Relaxed surfaces of BaBPO5 (P3221)

Miller indices refer to the conventional cell with roughly a = 7.1 Å, c = 7.0 Å. A slab's termination, or an adsorbate's site, needn't be the most stable one. Unless it was free, the lattice is the bulk crystal's, which may come from another functional.

A (10-10) slab (6 B, 6 Ba, 30 O and 6 P atoms), relaxed in r2SCAN+rVV10:
48
Lattice="6.973 0 0 0 7.0989 0 0 0 28.978" pbc="T T F"
O 2.352 6.15 8.073
O 0.401 4.56 8.726
P 1.298 5.717 9.043
Ba 4.825 5.653 9.116
O 0.324 6.904 9.48
O 4.79 3.42 10.408
O 2.103 5.394 10.402
O 6.752 1.774 10.584
B 0.054 0.317 10.845
O 3.524 0.119 11.175
P 5.782 2.749 11.336
Ba 2.234 2.787 11.389
O 5.841 6.801 11.434
B 2.359 6.403 11.461
O 1.206 0.139 11.711
B 4.679 0.339 12.008
O 6.646 3.665 12.159
O 4.906 1.807 12.267
O 2.626 5.455 12.624
O 4.431 6.972 13.428
Ba 0.029 5.705 13.84
P 3.526 5.755 13.887
O 2.048 2.637 13.983
O 4.454 4.613 14.179
O 0.195 1.064 14.799
O 2.601 6.187 14.995
P 1.123 2.205 15.091
Ba 4.62 2.155 15.138
O 0.217 3.422 15.55
O 2.022 1.905 16.354
O 6.715 5.357 16.711
O 4.976 0.116 16.819
B 6.942 3.888 16.97
O 3.443 3.689 17.267
B 2.29 2.854 17.517
O 5.781 3.252 17.543
Ba 2.415 6.336 17.589
P 5.84 6.299 17.642
O 1.125 3.668 17.803
B 4.595 3.867 18.133
O 4.87 5.324 18.394
O 2.545 1.845 18.576
O 6.832 6.97 18.57
O 4.324 3.355 19.497
Ba 6.796 2.104 19.862
P 3.351 2.167 19.935
O 4.248 1.01 20.252
O 2.297 2.601 20.905

A (21-30) slab (15 B, 15 Ba, 75 O and 15 P atoms), relaxed in r2SCAN+rVV10 with the first 76 atoms held:
120
Lattice="6.973 0 0 0 18.7819 0 0 0 31.7375" pbc="T T F"
B 4.649 0.125 12.205
O 2.063 5.519 12.277
Ba 2.324 2.643 12.469
P 5.811 2.619 12.461
O 2.097 13.607 12.547
O 0.228 11.882 12.879
O 4.91 1.414 12.959
O 4.421 15.522 13.215
B 0 7.209 13.443
Ba 0 16.668 13.385
P 3.487 16.687 13.368
O 4.387 17.99 13.383
O 6.745 3.069 13.546
P 1.162 12.892 13.479
Ba 4.649 12.887 13.455
O 6.711 8.688 13.648
B 2.324 6.081 13.66
O 3.487 6.931 13.684
O 5.811 6.429 13.781
O 1.162 6.764 14.167
O 4.876 10.351 14.21
O 0.262 13.925 14.274
O 2.586 4.784 14.399
B 4.649 6.833 14.528
O 2.552 16.672 14.543
O 2.063 12.227 14.601
P 5.811 9.327 14.785
Ba 2.324 9.351 14.793
O 2.097 1.533 14.871
O 0.228 18.59 15.203
O 4.91 8.122 15.282
O 4.421 3.448 15.539
Ba 0 4.594 15.708
P 3.487 4.613 15.692
O 4.387 5.916 15.707
P 1.162 0.818 15.803
Ba 4.649 0.813 15.778
B 0 13.917 15.767
O 6.745 9.776 15.87
B 2.324 12.789 15.984
O 3.487 13.638 16.008
O 6.711 15.396 15.972
O 5.811 13.137 16.105
O 1.162 13.471 16.491
O 4.876 17.059 16.534
O 0.262 1.851 16.598
O 2.586 11.492 16.723
O 2.063 0.153 16.924
O 2.552 4.598 16.867
B 4.649 13.541 16.852
P 5.811 16.035 17.108
Ba 2.324 16.058 17.117
O 2.097 8.241 17.195
O 0.228 6.516 17.527
O 4.91 14.83 17.606
O 4.421 10.156 17.862
Ba 0 11.301 18.032
P 3.487 11.32 18.016
O 4.387 12.624 18.031
B 0 1.843 18.091
P 1.162 7.526 18.127
Ba 4.649 7.521 18.102
O 6.745 16.484 18.194
B 2.324 0.715 18.308
O 3.487 1.564 18.332
O 6.711 3.322 18.295
O 5.811 1.063 18.428
O 1.162 1.397 18.814
O 4.876 4.985 18.857
O 0.262 8.559 18.921
O 2.586 18.2 19.047
B 4.649 1.467 19.176
O 2.063 6.861 19.248
O 2.552 11.306 19.19
Ba 2.324 3.984 19.44
P 5.811 3.961 19.432
O 2.184 0.114 7.951
O 0.13 17.328 8.263
P 1.158 18.258 8.846
Ba 4.642 18.269 8.92
O 0.281 0.546 9.648
O 2.036 17.574 9.992
O 0.361 5.32 10.397
O 2.298 7.054 10.382
B 0.021 0.538 11.096
P 1.247 6.286 11.126
Ba 4.787 6.156 11.198
O 3.491 0.225 11.342
O 6.704 1.988 11.344
B 2.297 18.125 11.334
O 5.806 18.499 11.439
O 1.16 0.074 11.864
O 4.844 3.646 11.908
O 0.249 7.2 11.967
O 2.573 16.883 12.111
O 4.912 2.767 19.9
O 4.396 0.559 20.333
Ba 6.822 18.021 20.305
B 0.002 8.572 20.414
O 4.279 16.893 20.421
P 3.394 18.103 20.432
O 6.779 4.422 20.5
B 2.333 7.408 20.638
O 6.722 10.03 20.568
O 3.486 8.284 20.659
O 5.823 7.767 20.762
O 1.168 8.111 21.148
O 2.589 6.113 21.322
O 5.015 11.749 21.322
B 4.654 8.185 21.536
O 2.337 18.257 21.484
Ba 2.478 10.629 21.71
P 5.913 10.657 21.815
O 4.938 9.467 22.24
Ba 6.839 5.973 22.599
O 4.309 4.802 22.652
P 3.402 5.993 22.711
O 4.37 7.261 22.667
O 6.971 10.947 22.835
O 2.346 6.094 23.768

A (10-10) slab (9 B, 9 Ba, 45 O and 9 P atoms), relaxed in r2SCAN+rVV10 with the first 32 atoms held:
72
Lattice="6.973 0 0 0 7.0989 0 0 0 35.1258" pbc="T T F"
Ba 0 5.7 13.837
P 3.487 5.713 13.816
O 2.097 2.534 14.048
O 4.421 4.562 14.052
O 0.228 1.013 14.926
O 2.552 6.084 14.93
Ba 4.649 2.151 15.141
P 1.162 2.164 15.162
O 0.262 3.4 15.575
O 2.063 1.902 16.44
O 4.876 0.002 16.685
O 6.711 5.346 16.698
B 0 3.881 16.989
O 3.487 3.697 17.308
B 2.324 2.887 17.563
O 5.811 3.255 17.563
Ba 2.324 6.346 17.563
P 5.811 6.321 17.563
O 1.162 3.697 17.818
B 4.649 3.881 18.137
O 6.745 0.002 18.441
O 4.91 5.346 18.428
O 2.586 1.902 18.686
O 4.387 3.4 19.551
Ba 0 2.151 19.985
P 3.487 2.164 19.963
O 4.421 1.013 20.2
O 2.097 6.084 20.196
O 2.552 2.534 21.078
O 0.228 4.562 21.074
P 1.162 5.713 21.31
Ba 4.649 5.7 21.289
O 2.317 6.185 8.025
O 0.352 4.597 8.645
P 1.257 5.741 8.985
Ba 4.79 5.658 9.077
O 0.286 6.923 9.445
O 2.059 5.396 10.34
O 4.792 3.47 10.458
O 6.722 1.782 10.57
B 0.023 0.321 10.814
O 3.498 0.11 11.133
P 5.773 2.748 11.358
Ba 2.231 2.781 11.419
B 2.324 6.396 11.406
O 5.816 6.795 11.41
O 1.179 0.139 11.672
B 4.648 0.324 11.979
O 6.662 3.613 12.214
O 4.881 1.791 12.259
O 2.583 5.435 12.552
O 4.383 6.95 13.395
O 0.266 6.95 21.731
O 2.065 5.435 22.574
O 6.741 1.791 22.866
O 4.96 3.613 22.912
B 0 0.324 23.147
O 3.469 0.139 23.454
Ba 2.418 2.781 23.707
B 2.325 6.396 23.72
O 5.806 6.795 23.716
P 5.849 2.748 23.767
O 1.151 0.11 23.993
B 4.625 0.321 24.312
O 4.9 1.782 24.556
O 6.829 3.47 24.668
O 2.59 5.396 24.786
O 4.363 6.923 25.681
Ba 6.831 5.658 26.049
P 3.392 5.741 26.141
O 4.297 4.597 26.481
O 2.332 6.185 27.1
